Relaxed structures: I-42d CuGaS2(101) on P21/m TiS3(10-1)

3 cells of CuGaS2(101) on 3 of TiS3(10-1), with [13-1] along [111]; the film is strained by +4.5% and −0.1% in the plane and −2.3% along its normal. The learned potential PET-MAD placed the film on the substrate, for up to three pairs of terminations. DFT then relaxed up to 6 Å on each side of the interface, with the rest of the substrate held and the rest of the film rigid, and the same atoms of each slab alone.

The interface (30 Cu, 30 Ga, 150 S and 30 Ti atoms), relaxed in r2SCAN+rVV10:
240
Lattice="3.4028 9.5479 0 -10.2085 0 0 0 0 60.48" pbc="T T F"
S -5.953 6.166 7.787
S -2.551 6.166 7.787
S 0.852 6.166 7.787
S -5.958 2.989 7.968
S -2.555 2.989 7.968
S 0.847 2.989 7.968
S -4.253 8.893 8.107
S -0.85 8.893 8.107
S 2.553 8.893 8.107
Ti -7.657 4.705 8.636
Ti -4.254 4.705 8.636
Ti -0.851 4.705 8.636
Ti -5.956 7.973 9.659
Ti -2.553 7.973 9.659
Ti 0.85 7.973 9.659
S -7.655 0.204 9.956
S -4.253 0.204 9.956
S -0.85 0.204 9.956
S -5.954 3.477 9.964
S -2.551 3.477 9.964
S 0.852 3.477 9.964
S -7.655 6.388 10.456
S -4.252 6.388 10.456
S -0.849 6.388 10.456
S -5.955 8.185 12.324
S -2.552 8.185 12.324
S 0.851 8.185 12.324
S -7.656 1.445 12.712
S -4.253 1.445 12.712
S -0.851 1.445 12.712
S -5.955 4.786 12.701
S -2.552 4.786 12.701
S 0.851 4.786 12.701
Ti -7.656 6.562 13.039
Ti -4.254 6.562 13.039
Ti -0.851 6.562 13.039
Ti -9.358 0.463 14.242
Ti -5.955 0.463 14.242
Ti -2.552 0.463 14.242
S -7.656 2.239 14.579
S -4.253 2.239 14.579
S -0.851 2.239 14.579
S -5.955 5.58 14.569
S -2.552 5.58 14.569
S 0.851 5.58 14.569
S -4.254 8.388 14.956
S -0.851 8.388 14.956
S 2.552 8.388 14.956
S -9.358 0.649 16.889
S -5.955 0.649 16.889
S -2.552 0.649 16.889
S -7.656 3.457 17.276
S -4.253 3.457 17.276
S -0.851 3.457 17.276
S -5.955 6.798 17.266
S -2.552 6.798 17.266
S 0.851 6.798 17.266
Ti -4.253 8.574 17.603
Ti -0.851 8.574 17.603
Ti 2.552 8.574 17.603
Ti -5.955 2.474 18.806
Ti -2.552 2.474 18.806
Ti 0.851 2.474 18.806
S -7.656 4.25 19.143
S -4.254 4.25 19.143
S -0.851 4.25 19.143
S -5.955 7.592 19.133
S -2.552 7.592 19.133
S 0.851 7.592 19.133
S -7.656 0.852 19.52
S -4.253 0.852 19.52
S -0.851 0.852 19.52
S -5.955 2.661 21.453
S -2.552 2.661 21.453
S 0.851 2.661 21.453
S -7.656 5.469 21.84
S -4.254 5.469 21.84
S -0.851 5.469 21.84
S -5.955 8.81 21.83
S -2.552 8.81 21.83
S 0.851 8.81 21.83
Ti -7.656 1.038 22.167
Ti -4.253 1.038 22.167
Ti -0.851 1.038 22.167
Ti -5.955 4.486 23.37
Ti -2.552 4.486 23.37
Ti 0.851 4.486 23.37
S -9.358 0.056 23.698
S -5.955 0.056 23.698
S -2.552 0.056 23.698
S -7.656 6.262 23.708
S -4.253 6.262 23.708
S -0.851 6.262 23.708
S -7.664 2.852 24.085
S -4.245 2.862 24.084
S -0.857 2.853 24.1
S -5.956 4.682 25.917
S 0.819 4.663 25.942
S -2.553 4.709 26.02
S 2.536 7.608 26.284
S -5.947 1.32 26.408
S -9.363 1.299 26.545
S -2.56 1.304 26.513
S -4.22 7.608 26.465
S -0.935 7.595 26.453
Ti -7.647 3.084 26.734
Ti -4.269 3.095 26.734
Ti -0.87 3.081 26.771
Ti -6.003 6.438 27.697
Ti 0.849 6.446 27.702
Ti -2.585 6.497 27.98
S -5.983 2.122 28.301
S -2.597 2.262 28.315
S 2.53 8.187 28.261
S -9.349 2.148 28.424
S -7.682 4.975 28.444
S -4.345 8.19 28.43
S -0.819 8.226 28.402
S -4.341 4.905 28.629
S -0.811 4.938 28.659
Cu -9.58 0.83 30.33
Cu -4.971 3.895 30.528
Cu -0.37 6.113 30.504
S -1.52 0.441 30.688
S -7.111 3.559 30.834
S -2.475 6.898 30.757
Cu -1.257 2.364 31.769
Cu -2.521 8.864 31.795
S -7.973 0.248 31.868
S -3.3 3.407 31.934
Cu -6.958 5.516 31.857
S 1.238 6.557 31.938
Ga -3.179 5.645 32.478
Ga 1.34 8.827 32.485
Ga -7.707 2.417 32.612
S 0.323 3.103 33.117
S -5.325 6.302 33.088
S -0.83 9.478 33.079
Ga -5.351 8.527 33.641
Ga -4.172 2.146 33.668
Ga 0.34 5.327 33.684
S -1.78 5.958 34.286
S 2.741 9.114 34.29
S -6.273 2.763 34.351
Cu -0.562 1.819 34.8
Cu -6.221 5.032 34.786
Cu -1.7 8.213 34.794
S -2.697 2.431 35.41
S 1.836 5.612 35.407
S -3.857 8.801 35.384
Cu -7.139 1.46 36
Cu -2.601 4.643 36
Cu 1.936 7.825 36
S -9.275 2.122 36.552
S -4.738 5.305 36.552
S -0.201 8.487 36.552
Ga -3.495 1.162 37.153
Ga 1.042 4.345 37.153
Ga -4.63 7.527 37.153
S -5.635 1.82 37.715
S -1.098 5.003 37.715
S -6.769 8.185 37.715
Ga 0.116 0.864 38.293
Ga -5.556 4.046 38.293
Ga -1.018 7.229 38.293
S -2.025 1.503 38.887
S -7.696 4.686 38.887
S -3.159 7.868 38.887
Cu -6.484 0.552 39.446
Cu -1.947 3.735 39.446
Cu -7.618 6.917 39.446
S -8.623 1.191 40.031
S -4.086 4.374 40.031
S 0.452 7.557 40.031
Cu -2.859 0.231 40.624
Cu -8.531 3.413 40.624
Cu -3.994 6.596 40.624
S -4.996 0.893 41.176
S -0.459 4.075 41.176
S -6.13 7.258 41.176
Ga -4.887 3.115 41.777
Ga -0.35 6.298 41.777
Ga -6.022 9.48 41.777
S -1.356 0.59 42.339
S -7.027 3.773 42.339
S -2.49 6.955 42.339
Ga -1.276 2.817 42.917
Ga -6.948 5.999 42.917
Ga -2.41 9.182 42.917
S -7.954 0.273 43.511
S -3.417 3.456 43.511
S 1.12 6.639 43.511
Cu -7.876 2.505 44.07
Cu -3.339 5.688 44.07
Cu 1.198 8.871 44.07
S 0.194 3.144 44.655
S -5.478 6.327 44.655
S -0.941 9.51 44.655
Cu -4.251 2.184 45.248
Cu 0.286 5.366 45.248
Cu -5.386 8.549 45.248
S -6.388 2.846 45.8
S -1.851 6.028 45.8
S 2.686 9.211 45.8
Ga -0.608 1.886 46.401
Ga -6.279 5.068 46.401
Ga -1.742 8.251 46.401
S -2.748 2.543 46.963
S 1.789 5.726 46.963
S -3.882 8.909 46.963
Ga -7.205 1.587 47.541
Ga -2.668 4.77 47.541
Ga 1.869 7.952 47.541
S -9.339 2.218 48.13
S -4.802 5.401 48.13
S -0.265 8.583 48.13
Cu -3.603 1.263 48.741
Cu 0.934 4.446 48.741
Cu -4.738 7.628 48.741
S -5.748 1.912 49.273
S -1.211 5.094 49.273
S -6.882 8.277 49.273
Cu 0.136 0.951 49.916
Cu -5.535 4.134 49.916
Cu -0.998 7.316 49.916
S -2.03 1.636 50.392
S -7.701 4.819 50.392
S -3.164 8.002 50.392
Ga -6.57 0.708 51.082
Ga -2.033 3.89 51.082
Ga 2.505 7.073 51.082
Ga -3.346 0.27 51.588
Ga 1.191 3.453 51.588
Ga -4.481 6.636 51.588
S -8.678 1.262 51.722
S -4.14 4.445 51.722
S 0.397 7.628 51.722
S -5.066 0.997 52.717
S -0.529 4.179 52.717
S -6.2 7.362 52.717

The strained slab of I-42d CuGaS2(101) alone (30 Cu, 30 Ga and 60 S atoms), relaxed in r2SCAN+rVV10:
120
Lattice="3.4028 9.5479 0 -10.2085 0 0 0 0 35.84" pbc="T T F"
S -1.579 0.405 6.839
S -7.25 3.588 6.838
S -2.713 6.77 6.838
Cu -9.73 0.289 7.327
Cu -5.193 3.472 7.327
Cu -0.655 6.654 7.327
Cu -1.248 2.256 8.043
Cu -6.919 5.439 8.043
Cu -2.382 8.621 8.043
S -7.808 0.21 8.261
S -3.271 3.393 8.261
S 1.266 6.575 8.261
Ga -7.739 2.497 8.735
Ga -3.202 5.679 8.735
Ga 1.335 8.862 8.735
S 0.302 3.101 9.374
S -5.369 6.283 9.374
S -0.832 9.466 9.374
Ga -4.217 2.143 9.974
Ga 0.321 5.326 9.974
Ga -5.351 8.508 9.974
S -6.346 2.761 10.573
S -1.809 5.944 10.573
S 2.728 9.126 10.573
Cu -0.572 1.827 11.08
Cu -6.244 5.009 11.08
Cu -1.707 8.192 11.081
S -2.721 2.426 11.697
S 1.816 5.609 11.697
S -3.855 8.791 11.697
Cu -7.156 1.458 12.286
Cu -2.619 4.641 12.286
Cu 1.918 7.824 12.286
S -9.293 2.12 12.838
S -4.756 5.303 12.838
S -0.219 8.486 12.838
Ga -3.513 1.16 13.439
Ga 1.024 4.343 13.439
Ga -4.647 7.526 13.439
S -5.652 1.818 14.001
S -1.115 5.001 14.001
S -6.787 8.183 14.001
Ga 0.098 0.862 14.579
Ga -5.573 4.045 14.579
Ga -1.036 7.227 14.579
S -2.043 1.501 15.172
S -7.714 4.684 15.172
S -3.177 7.866 15.172
Cu -6.501 0.55 15.732
Cu -1.964 3.733 15.732
Cu -7.636 6.916 15.732
S -8.64 1.19 16.316
S -4.103 4.372 16.316
S 0.434 7.555 16.316
Cu -2.877 0.229 16.91
Cu -8.548 3.411 16.91
Cu -4.011 6.594 16.91
S -5.014 0.891 17.462
S -0.476 4.073 17.462
S -6.148 7.256 17.462
Ga -4.905 3.114 18.062
Ga -0.368 6.296 18.062
Ga -6.039 9.479 18.062
S -1.373 0.589 18.625
S -7.045 3.771 18.625
S -2.507 6.954 18.625
Ga -1.294 2.815 19.203
Ga -6.965 5.998 19.203
Ga -2.428 9.18 19.203
S -7.972 0.272 19.796
S -3.435 3.454 19.796
S 1.102 6.637 19.796
Cu -7.894 2.503 20.355
Cu -3.357 5.686 20.355
Cu 1.181 8.869 20.355
S 0.176 3.143 20.94
S -5.495 6.325 20.94
S -0.958 9.508 20.94
Cu -4.269 2.182 21.534
Cu 0.268 5.364 21.534
Cu -5.403 8.547 21.534
S -6.406 2.844 22.085
S -1.869 6.026 22.085
S 2.669 9.209 22.085
Ga -0.626 1.884 22.686
Ga -6.297 5.067 22.686
Ga -1.76 8.249 22.686
S -2.765 2.542 23.248
S 1.772 5.724 23.248
S -3.9 8.907 23.248
Ga -7.223 1.585 23.827
Ga -2.686 4.768 23.827
Ga 1.851 7.951 23.827
S -9.357 2.216 24.416
S -4.819 5.399 24.416
S -0.282 8.582 24.416
Cu -3.621 1.261 25.027
Cu 0.916 4.444 25.027
Cu -4.755 7.627 25.027
S -5.765 1.91 25.559
S -1.228 5.093 25.559
S -6.9 8.275 25.559
Cu 0.118 0.949 26.201
Cu -5.553 4.132 26.201
Cu -1.016 7.314 26.201
S -2.047 1.635 26.677
S -7.719 4.817 26.677
S -3.181 8 26.677
Ga -6.587 0.706 27.367
Ga -2.05 3.889 27.367
Ga 2.487 7.071 27.367
Ga -3.364 0.269 27.873
Ga 1.173 3.451 27.873
Ga -4.498 6.634 27.873
S -8.695 1.26 28.008
S -4.158 4.443 28.008
S 0.379 7.626 28.008
S -5.083 0.995 29.003
S -0.546 4.178 29.003
S -6.218 7.36 29.003

The interface (30 Cu, 30 Ga, 150 S and 30 Ti atoms), relaxed in r2SCAN+rVV10:
240
Lattice="3.4028 9.5479 0 -10.2085 0 0 0 0 60.48" pbc="T T F"
S -5.953 6.166 7.693
S -2.551 6.166 7.693
S 0.852 6.166 7.693
S -5.958 2.989 7.874
S -2.555 2.989 7.874
S 0.847 2.989 7.874
S -4.253 8.893 8.013
S -0.85 8.893 8.013
S 2.553 8.893 8.013
Ti -7.657 4.705 8.542
Ti -4.254 4.705 8.542
Ti -0.851 4.705 8.542
Ti -5.956 7.973 9.565
Ti -2.553 7.973 9.565
Ti 0.85 7.973 9.565
S -7.655 0.204 9.863
S -4.253 0.204 9.863
S -0.85 0.204 9.863
S -5.954 3.477 9.87
S -2.551 3.477 9.87
S 0.852 3.477 9.87
S -7.655 6.388 10.363
S -4.252 6.388 10.363
S -0.849 6.388 10.363
S -5.955 8.185 12.231
S -2.552 8.185 12.231
S 0.851 8.185 12.231
S -7.656 1.445 12.618
S -4.253 1.445 12.618
S -0.851 1.445 12.618
S -5.955 4.786 12.608
S -2.552 4.786 12.608
S 0.851 4.786 12.608
Ti -7.656 6.562 12.945
Ti -4.254 6.562 12.945
Ti -0.851 6.562 12.945
Ti -9.358 0.463 14.148
Ti -5.955 0.463 14.148
Ti -2.552 0.463 14.148
S -7.656 2.239 14.486
S -4.253 2.239 14.486
S -0.851 2.239 14.486
S -5.955 5.58 14.476
S -2.552 5.58 14.476
S 0.851 5.58 14.476
S -4.254 8.388 14.863
S -0.851 8.388 14.863
S 2.552 8.388 14.863
S -9.358 0.649 16.795
S -5.955 0.649 16.795
S -2.552 0.649 16.795
S -7.656 3.457 17.182
S -4.253 3.457 17.182
S -0.851 3.457 17.182
S -5.955 6.798 17.172
S -2.552 6.798 17.172
S 0.851 6.798 17.172
Ti -4.253 8.574 17.51
Ti -0.851 8.574 17.51
Ti 2.552 8.574 17.51
Ti -5.955 2.474 18.712
Ti -2.552 2.474 18.712
Ti 0.851 2.474 18.712
S -7.656 4.25 19.05
S -4.254 4.25 19.05
S -0.851 4.25 19.05
S -5.955 7.592 19.04
S -2.552 7.592 19.04
S 0.851 7.592 19.04
S -7.656 0.852 19.427
S -4.253 0.852 19.427
S -0.851 0.852 19.427
S -5.955 2.661 21.359
S -2.552 2.661 21.359
S 0.851 2.661 21.359
S -7.656 5.469 21.746
S -4.254 5.469 21.746
S -0.851 5.469 21.746
S -5.955 8.81 21.736
S -2.552 8.81 21.736
S 0.851 8.81 21.736
Ti -7.656 1.038 22.074
Ti -4.253 1.038 22.074
Ti -0.851 1.038 22.074
Ti -5.955 4.486 23.277
Ti -2.552 4.486 23.277
Ti 0.851 4.486 23.277
S -9.358 0.056 23.604
S -5.955 0.056 23.604
S -2.552 0.056 23.604
S -7.656 6.262 23.614
S -4.253 6.262 23.614
S -0.851 6.262 23.614
S -7.655 2.855 23.985
S -4.248 2.855 23.994
S -0.858 2.858 23.99
S 0.838 4.67 25.829
S -5.939 4.657 25.879
S -2.572 4.679 25.93
S -5.955 1.278 26.343
S 2.594 7.565 26.27
S -9.359 1.292 26.351
S -2.533 1.267 26.38
S -4.226 7.483 26.364
S -0.916 7.597 26.374
Ti -7.661 3.062 26.634
Ti -0.851 3.084 26.646
Ti -4.249 3.027 26.671
Ti 0.824 6.394 27.63
Ti -6.006 6.375 27.69
Ti -2.562 6.427 27.873
S -9.374 2.146 28.206
S -6.003 2.108 28.209
S -2.544 2.168 28.21
S 2.52 8.13 28.242
S -4.341 8.127 28.3
S -0.849 8.148 28.348
S -7.676 4.92 28.431
S -0.787 4.905 28.516
S -4.256 4.742 28.658
S -3.043 6.699 30.63
S -2.207 0.05 30.721
S -7.875 3.211 30.793
Ga -3.375 4.529 31.048
S -1.311 3.591 31.546
S -6.806 6.74 31.624
S -5.653 0.457 31.704
Ga 1.436 7.745 31.834
Ga -7.671 1.357 31.913
Ga -1.391 1.46 32.261
Ga -6.966 4.569 32.307
Ga -2.303 7.852 32.386
S -4.784 3.966 32.803
S -9.486 0.626 32.974
S -0.264 6.965 33.036
Cu -4.856 1.745 33.442
Cu -0.429 4.676 33.375
Cu -6.026 7.919 33.436
S -2.754 1.07 34.093
S -8.429 4.239 34.069
S -3.846 7.436 34.053
Cu -8.539 1.974 34.588
Cu -4.008 5.185 34.608
Cu 0.579 8.381 34.641
S -6.37 1.379 35.193
S -1.855 4.539 35.198
S 2.715 7.704 35.22
Ga -1.96 2.336 35.813
Ga -7.638 5.485 35.811
Ga -3.093 8.701 35.805
S 0.183 1.679 36.369
S -5.488 4.862 36.369
S -0.951 8.044 36.369
Ga -5.568 2.635 36.947
Ga -1.031 5.818 36.947
Ga -6.702 9.001 36.947
S -3.427 1.996 37.541
S 1.11 5.179 37.541
S -4.561 8.361 37.541
Cu 1.032 2.947 38.1
Cu -4.639 6.129 38.1
Cu -0.102 9.312 38.1
S -7.038 2.308 38.685
S -2.501 5.49 38.685
S 2.037 8.673 38.685
Cu -7.13 0.086 39.278
Cu -2.592 3.268 39.278
Cu 1.945 6.451 39.278
S -0.456 2.606 39.83
S -6.127 5.789 39.83
S -1.59 8.972 39.83
Ga -0.564 0.384 40.431
Ga -6.236 3.566 40.431
Ga -1.699 6.749 40.431
S -4.096 2.909 40.993
S 0.441 6.091 40.993
S -5.23 9.274 40.993
Ga -4.176 0.682 41.571
Ga 0.362 3.865 41.571
Ga -5.31 7.047 41.571
S -2.035 0.043 42.165
S -7.706 3.226 42.165
S -3.169 6.408 42.165
Cu -7.784 0.994 42.724
Cu -3.247 4.176 42.724
Cu 1.29 7.359 42.724
S -5.645 0.354 43.309
S -1.108 3.537 43.309
S -6.78 6.72 43.309
Cu -1.2 1.315 43.902
Cu -6.872 4.498 43.902
Cu -2.335 7.681 43.902
S -9.272 0.653 44.454
S -4.735 3.836 44.454
S -0.198 7.018 44.454
Ga -4.844 1.613 45.055
Ga -0.307 4.796 45.055
Ga -5.978 7.978 45.055
S -2.704 0.956 45.617
S -8.375 4.138 45.617
S -3.838 7.321 45.617
Ga -8.455 1.912 46.195
Ga -3.918 5.094 46.195
Ga 0.62 8.277 46.195
S -6.314 1.272 46.789
S -1.777 4.455 46.789
S -7.448 7.638 46.789
Cu -1.855 2.223 47.348
Cu -7.526 5.406 47.348
Cu -2.989 8.588 47.348
S 0.284 1.584 47.933
S -5.388 4.767 47.933
S -0.85 7.949 47.933
Cu -5.51 2.554 48.559
Cu -0.973 5.737 48.559
Cu -6.645 8.92 48.559
S -3.358 1.908 49.056
S 1.179 5.091 49.056
S -4.493 8.273 49.056
Ga -9.147 2.882 49.664
Ga -4.61 6.064 49.664
Ga -0.073 9.247 49.664
S -7.035 2.171 50.243
S -2.498 5.354 50.243
S 2.039 8.536 50.243
Ga -2.631 3.123 50.903
Ga 1.906 6.305 50.903
Ga -3.766 9.488 50.903
S -0.45 2.397 51.355
S -6.121 5.58 51.355
S -1.584 8.762 51.355
Cu -0.01 0.13 51.594
Cu -5.682 3.312 51.594
Cu -1.145 6.495 51.594
Cu -4.412 1.061 52.259
Cu 0.125 4.244 52.259
Cu -5.546 7.426 52.259
S -3.824 3.023 52.796
S 0.714 6.206 52.796
S -4.958 9.389 52.796

The strained slab of I-42d CuGaS2(101) alone (30 Cu, 30 Ga and 60 S atoms), relaxed in r2SCAN+rVV10:
120
Lattice="3.4028 9.5479 0 -10.2085 0 0 0 0 35.84" pbc="T T F"
S -2.114 0.121 6.825
S -7.785 3.304 6.825
S -3.249 6.487 6.824
S -5.709 0.418 7.852
Ga -7.684 1.436 7.949
S -1.173 3.601 7.852
Ga -3.147 4.62 7.949
S -6.843 6.784 7.852
Ga 1.39 7.802 7.949
Ga -1.338 1.426 8.466
Ga -7.009 4.609 8.466
Ga -2.473 7.791 8.466
S -9.412 0.671 9.147
S -4.874 3.854 9.147
S -0.338 7.037 9.147
Cu -4.897 1.599 9.655
Cu -0.361 4.782 9.655
Cu -6.032 7.964 9.655
S -2.74 1.062 10.275
S -8.412 4.244 10.274
S -3.875 7.427 10.275
Cu -8.538 1.998 10.809
Cu -4.001 5.18 10.809
Cu 0.536 8.363 10.809
S -6.386 1.358 11.419
S -1.849 4.541 11.419
S 2.689 7.723 11.42
Ga -1.963 2.321 12.017
Ga -7.634 5.503 12.017
Ga -3.097 8.686 12.017
S 0.18 1.679 12.58
S -5.491 4.861 12.58
S -0.954 8.044 12.58
Ga -5.571 2.635 13.158
Ga -1.033 5.818 13.158
Ga -6.705 9 13.158
S -3.43 1.996 13.752
S 1.108 5.178 13.752
S -4.564 8.361 13.752
Cu 1.029 2.946 14.311
Cu -4.642 6.129 14.311
Cu -0.105 9.312 14.311
S -7.04 2.307 14.896
S -2.503 5.49 14.896
S 2.034 8.672 14.896
Cu -7.132 0.086 15.489
Cu -2.595 3.268 15.489
Cu 1.942 6.451 15.489
S -0.459 2.606 16.041
S -6.13 5.789 16.041
S -1.593 8.971 16.041
Ga -0.567 0.383 16.642
Ga -6.239 3.566 16.642
Ga -1.702 6.749 16.642
S -4.099 2.908 17.204
S 0.438 6.091 17.204
S -5.233 9.274 17.204
Ga -4.178 0.682 17.782
Ga 0.359 3.865 17.782
Ga -5.313 7.047 17.782
S -2.037 0.043 18.375
S -7.709 3.225 18.375
S -3.172 6.408 18.375
Cu -7.787 0.993 18.935
Cu -3.25 4.176 18.935
Cu 1.287 7.358 18.935
S -5.648 0.354 19.519
S -1.111 3.537 19.519
S -6.783 6.719 19.519
Cu -1.203 1.315 20.113
Cu -6.875 4.498 20.113
Cu -2.337 7.68 20.113
S -9.275 0.653 20.665
S -4.738 3.836 20.665
S -0.201 7.018 20.665
Ga -4.847 1.613 21.266
Ga -0.309 4.795 21.266
Ga -5.981 7.978 21.266
S -2.707 0.955 21.828
S -8.378 4.138 21.828
S -3.841 7.321 21.828
Ga -8.458 1.911 22.406
Ga -3.921 5.094 22.406
Ga 0.617 8.277 22.406
S -6.317 1.272 23
S -1.779 4.455 23
S -7.451 7.637 23
Cu -1.858 2.223 23.559
Cu -7.529 5.405 23.559
Cu -2.992 8.588 23.559
S 0.281 1.584 24.143
S -5.39 4.766 24.143
S -0.853 7.949 24.143
Cu -5.513 2.554 24.769
Cu -0.976 5.737 24.769
Cu -6.648 8.919 24.769
S -3.361 1.908 25.267
S 1.176 5.09 25.267
S -4.496 8.273 25.267
Ga -9.15 2.881 25.875
Ga -4.613 6.064 25.875
Ga -0.076 9.247 25.875
S -7.038 2.171 26.453
S -2.501 5.353 26.453
S 2.036 8.536 26.453
Ga -2.634 3.123 27.113
Ga 1.903 6.305 27.113
Ga -3.768 9.488 27.113
S -0.453 2.397 27.566
S -6.124 5.58 27.566
S -1.587 8.762 27.566
Cu -0.013 0.13 27.805
Cu -5.684 3.312 27.805
Cu -1.147 6.495 27.805
Cu -4.415 1.061 28.47
Cu 0.122 4.243 28.47
Cu -5.549 7.426 28.47
S -3.826 3.023 29.007
S 0.711 6.206 29.007
S -4.961 9.388 29.007
